Relaxed point defects in Na3SiTe3 (P21/c)

Each is one defect in a periodic cell, named by the atoms that it adds and removes. Nearby atoms may have rearranged, and its site needn't be the most stable one. Unless it was free, the lattice is the bulk crystal's, which may come from another functional.

One interstitial H atom (HNa36Si12Te36, charge +1), loosely relaxed in r2SCAN+rVV10:
85
Lattice="0 12.6691 0 13.131 0 7.6439 13.1619 0 -7.6684" pbc="T T T"
Si 13.915 12.631 -6.765
Na 12.315 9.16 -5.777
Na 14.248 5.615 -5.397
Na 10.906 2.815 -5.235
Si 10.193 6.45 -4.713
Te 9.257 8.782 -4.712
Te 18.026 8.779 -4.742
Te 12.741 12.317 -4.596
Te 17.15 4.711 -4.496
Te 8.37 4.735 -4.38
Na 15.481 10.735 -3.904
Na 6.432 1.934 -3.723
Na 15.163 1.985 -3.575
Te 13.601 7.907 -3.3
Te 17.877 0.398 -3.065
Te 9.149 0.379 -3.02
Te 12.657 3.868 -2.985
Si 11.769 6.225 -2.971
Si 20.522 6.221 -2.984
Na 7.713 7.108 -2.273
Na 16.454 7.071 -2.315
Na 10.137 9.796 -1.962
Na 18.94 9.802 -2.004
Na 18.348 3.483 -1.932
Na 9.5 3.566 -1.761
Na 3.409 0.517 -1.732
Na 20.881 0.875 -1.589
Na 11.999 0.771 -1.505
Te 15.886 10.198 -0.869
Te 24.563 10.234 -0.869
Te 7.055 10.252 -0.884
Si 16.736 12.56 -0.89
Te 1.829 6.677 -0.793
Te 10.576 6.678 -0.814
Te 19.294 6.663 -0.838
Si 7.959 12.587 -0.845
Te 14.866 1.526 -0.488
Te 6.101 1.591 -0.521
Te 23.848 1.715 -0.516
Na 4.529 8.349 -0.17
Na 13.289 8.302 -0.129
Na 21.967 8.323 -0.138
Na 4.411 4.616 -0.002
Na 13.064 4.363 0.097
Na 21.712 4.516 0.055
Te 20.222 11.156 0.442
Te 2.674 11.095 0.581
Te 11.34 11.062 0.557
Si 18.35 0.119 0.814
H 3.26 1.968 0.77
Te 19.225 2.471 0.838
Te 15.745 6.004 0.782
Te 24.494 5.963 0.775
Te 7.068 6.065 0.79
Si 9.54 0.117 0.9
Te 1.635 2.412 0.899
Te 10.469 2.447 0.888
Na 23.034 11.9 1.54
Na 14.248 11.836 1.561
Na 5.557 11.87 1.659
Na 7.362 2.914 1.937
Na 16.164 2.882 1.909
Na 8.029 9.212 1.852
Na 16.735 9.16 1.879
Na 18.615 5.549 2.227
Na 9.89 5.587 2.267
Si 5.801 6.449 2.924
Si 14.547 6.444 2.941
Te 13.648 8.79 2.967
Te 17.168 12.276 2.968
Te 8.382 12.338 3.079
Te 12.717 4.755 3.262
Na 19.855 10.694 3.641
Na 11.05 10.654 3.692
Na 10.861 1.944 3.947
Te 17.996 7.856 4.339
Te 9.185 7.917 4.381
Te 13.577 0.289 4.63
Te 17.004 3.841 4.699
Te 8.284 3.881 4.68
Si 16.129 6.209 4.677
Na 12.036 7.045 5.4
Na 13.983 3.388 5.657
Na 14.476 9.745 5.755
Si 12.351 12.55 6.773

One interstitial H atom (HNa36Si12Te36, charge -1), loosely relaxed in r2SCAN+rVV10:
85
Lattice="0 12.6691 0 13.131 0 7.6439 13.1619 0 -7.6684" pbc="T T T"
Si 14.233 0.154 -6.373
Na 12.333 9.229 -5.761
Na 11.742 2.792 -5.712
Na 14.246 5.517 -5.464
H 15.27 0.309 -5.28
Si 10.157 6.436 -4.715
Te 9.236 8.774 -4.707
Te 18.028 8.772 -4.724
Te 12.432 12.262 -4.612
Te 8.322 4.754 -4.351
Te 17.116 4.777 -4.316
Na 15.379 10.868 -4.058
Na 15.279 2.051 -3.838
Na 6.403 1.961 -3.689
Te 13.614 7.859 -3.348
Te 9.08 0.319 -3.03
Te 18.011 0.343 -3.041
Te 12.636 3.853 -2.971
Si 11.752 6.211 -2.989
Si 20.557 6.223 -2.968
Na 7.681 7.101 -2.256
Na 16.483 7.131 -2.259
Na 10.163 9.844 -1.99
Na 18.929 9.804 -1.997
Na 9.565 3.418 -1.905
Na 18.377 3.453 -1.887
Na 12.068 0.672 -1.652
Na 20.867 0.728 -1.554
Na 3.194 0.771 -1.49
Te 15.811 10.241 -0.951
Si 7.923 12.554 -0.856
Si 16.75 12.571 -0.923
Te 1.799 6.703 -0.842
Te 10.575 6.695 -0.822
Te 19.389 6.702 -0.802
Te 7.077 10.188 -0.844
Te 24.668 10.238 -0.846
Te 14.921 1.602 -0.642
Te 23.721 1.553 -0.579
Te 6.09 1.572 -0.514
Na 4.459 8.336 -0.162
Na 13.266 8.306 -0.205
Na 22.135 8.293 -0.168
Na 21.882 4.251 0.132
Na 13.01 4.37 0.091
Na 4.161 4.357 0.158
Te 2.641 10.964 0.414
Te 20.085 11.022 0.558
Te 11.36 11.083 0.568
Te 1.539 2.638 0.726
Te 15.727 5.977 0.742
Si 18.301 0.1 0.843
Te 19.245 2.428 0.849
Te 6.933 5.946 0.785
Te 24.473 5.974 0.77
Si 9.526 0.108 0.864
Te 10.446 2.442 0.859
Na 22.945 11.895 1.432
Na 5.407 11.852 1.55
Na 14.232 11.965 1.556
Na 16.735 9.237 1.815
Na 16.147 2.851 1.895
Na 7.952 9.231 1.906
Na 7.35 2.85 1.972
Na 9.808 5.566 2.204
Na 18.618 5.559 2.203
Si 14.538 6.462 2.902
Te 13.628 8.804 2.86
Si 5.8 6.441 2.972
Te 8.339 12.337 3.031
Te 17.091 12.361 3
Te 12.668 4.815 3.228
Na 19.8 10.724 3.726
Na 11.113 10.818 3.794
Na 10.861 1.926 3.961
Te 9.228 7.904 4.323
Te 17.965 7.892 4.285
Si 16.112 6.231 4.648
Te 13.551 0.315 4.678
Te 8.292 3.871 4.707
Te 17.003 3.88 4.655
Na 12.069 7.154 5.405
Na 13.885 3.4 5.603
Na 14.493 9.835 5.595
Si 12.554 12.582 7.021

One interstitial H atom (HNa36Si12Te36, atomic moments summing to 0.6 μB), loosely relaxed in r2SCAN+rVV10:
85
Lattice="0 12.6691 0 13.131 0 7.6439 13.1619 0 -7.6684" pbc="T T T"
Si 14.085 0.155 -6.529
Na 11.682 2.88 -5.691
Na 12.309 9.231 -5.73
Na 14.25 5.576 -5.421
H 15.008 0.265 -5.298
Si 10.167 6.448 -4.719
Te 9.231 8.782 -4.702
Te 18.042 8.78 -4.728
Te 12.416 12.347 -4.596
Te 8.355 4.737 -4.378
Te 17.125 4.787 -4.351
Na 15.375 10.802 -3.993
Na 15.304 2.121 -3.803
Na 6.413 1.967 -3.719
Te 13.603 7.9 -3.318
Te 9.12 0.345 -3.051
Te 17.944 0.346 -3.089
Te 12.661 3.883 -2.966
Si 11.754 6.229 -2.985
Si 20.562 6.221 -2.974
Na 7.677 7.068 -2.275
Na 16.466 7.114 -2.266
Na 10.178 9.772 -1.953
Na 18.924 9.793 -1.998
Na 9.588 3.464 -1.883
Na 18.367 3.482 -1.893
Na 12.058 0.735 -1.591
Na 20.818 0.74 -1.587
Na 3.237 0.758 -1.503
Te 7.107 10.179 -0.87
Te 15.814 10.237 -0.927
Si 7.97 12.533 -0.865
Si 16.734 12.574 -0.933
Te 1.828 6.684 -0.815
Te 10.567 6.679 -0.819
Te 19.37 6.681 -0.816
Te 24.67 10.224 -0.838
Te 14.918 1.614 -0.633
Te 23.691 1.558 -0.555
Te 6.12 1.54 -0.549
Na 13.275 8.287 -0.167
Na 22.094 8.266 -0.153
Na 4.536 8.265 -0.146
Na 4.206 4.356 0.144
Na 13.026 4.384 0.101
Na 21.824 4.352 0.106
Te 2.591 10.979 0.515
Te 20.065 11.02 0.539
Te 11.382 11.075 0.563
Si 18.29 0.106 0.828
Te 19.247 2.427 0.829
Te 1.546 2.612 0.758
Te 6.965 5.959 0.78
Te 15.744 5.989 0.761
Te 24.49 6.001 0.765
Si 9.552 0.102 0.869
Te 10.459 2.44 0.859
Na 22.886 11.867 1.44
Na 14.247 11.939 1.52
Na 5.459 11.803 1.551
Na 16.747 9.213 1.818
Na 7.366 2.847 1.942
Na 16.163 2.88 1.89
Na 7.981 9.219 1.887
Na 9.842 5.576 2.218
Na 18.635 5.563 2.213
Si 14.548 6.454 2.919
Te 13.637 8.797 2.898
Si 5.814 6.448 2.957
Te 8.359 12.328 3.031
Te 17.083 12.365 2.991
Te 12.688 4.795 3.24
Na 19.779 10.717 3.708
Na 11.095 10.751 3.76
Na 10.864 1.95 3.957
Te 9.235 7.908 4.347
Te 17.968 7.895 4.308
Te 13.575 0.317 4.701
Te 8.294 3.866 4.69
Te 17.026 3.87 4.664
Si 16.128 6.22 4.66
Na 12.085 7.11 5.4
Na 13.947 3.423 5.611
Na 14.566 9.809 5.614
Si 12.43 12.57 6.915
